Relaxed crystal structures

Mn3ZnN (Pm-3m), relaxed in PBEsol:
{"group": "Pm-3m", "cell": {"a": 3.753}, "sites": [["Mn", "3c", 0, 0.5, 0.5], ["Zn", "1a", 0, 0, 0], ["N", "1b", 0.5, 0.5, 0.5]]}

Mn6ZnGeN2 (P4/mmm), relaxed in r2SCAN:
{"group": "P4/mmm", "cell": {"a": 4.021, "c": 7.786}, "sites": [["Mn", "1a", 0, 0, 0], ["Mn", "1b", 0, 0, 0.5], ["Mn", "4i", 0, 0.5, 0.2522], ["Zn", "1c", 0.5, 0.5, 0], ["Ge", "1d", 0.5, 0.5, 0.5], ["N", "2g", 0, 0, 0.248]]}

GdZn3N3 (P63/mmc), relaxed in r2SCAN:
{"group": "P6_3/mmc", "cell": {"a": 3.421, "c": 17.287}, "sites": [["Gd", "2a", 0, 0, 0], ["Zn", "2c", "1/3", "2/3", 0.25], ["Zn", "4f", "1/3", "2/3", 0.6336], ["N", "2d", "1/3", "2/3", 0.75], ["N", "4f", "1/3", "2/3", 0.082]]}

ZnCrN2 (Pna21), relaxed in r2SCAN:
{"group": "Pna2_1", "cell": {"a": 5.511, "b": 6.328, "c": 5.162}, "sites": [["Zn", "4a", 0.0891, 0.122, 0], ["Cr", "4a", 0.076, 0.6268, 0.0025], ["N", "4a", 0.0667, 0.612, 0.641], ["N", "4a", 0.1007, 0.1394, 0.6058]]}
